Relaxed surfaces of Ge3Al2Se4SiGa2 (R3m)

Miller indices refer to the conventional cell with roughly a = 3.8 Å, c = 67.2 Å. A slab's termination, or an adsorbate's site, needn't be the most stable one. Unless it was free, the lattice is the bulk crystal's, which may come from another functional.

A (0001) slab (2 Al, 2 Ga, 3 Ge, 4 Se and 1 Si atoms), relaxed in r2SCAN+rVV10 with the first 4 atoms held:
12
Lattice="3.8472 0 0 -1.9236 3.3318 0 0 0 33.0356" pbc="T T F"
Al 1.924 1.111 13.755
Se 0 0 14.832
Se 1.924 1.111 18.137
Ga 0 0 19.244
Se 0 0 6.971
Al 0 2.221 8.047
Si 0 2.221 10.472
Ge 1.924 1.111 11.311
Ge 0 0 21.663
Ge 0 2.221 22.539
Ga 0 2.221 24.959
Se 1.924 1.111 26.065

A (0001) slab (4 Al, 4 Ga, 6 Ge, 8 Se and 2 Si atoms), relaxed in r2SCAN+rVV10 with the first 12 atoms held:
24
Lattice="3.8472 0 0 -1.9236 3.3318 0 0 0 55.4358" pbc="T T F"
Se 1.924 1.111 18.137
Ga 0 0 19.244
Ge 0 0 21.663
Ge 0 2.221 22.54
Ga 0 2.221 24.96
Se 1.924 1.111 26.066
Se 0 2.221 29.37
Al 1.924 1.111 30.446
Si 1.924 1.111 32.871
Ge 0 0 33.71
Al 0 0 36.155
Se 0 2.221 37.232
Se 0 0 6.971
Al 0 2.221 8.047
Si 0 2.221 10.472
Ge 1.924 1.111 11.311
Al 1.924 1.111 13.755
Se 0 0 14.832
Se 0 0 40.537
Ga 0 2.221 41.644
Ge 0 2.221 44.063
Ge 1.924 1.111 44.939
Ga 1.924 1.111 47.359
Se 0 0 48.465
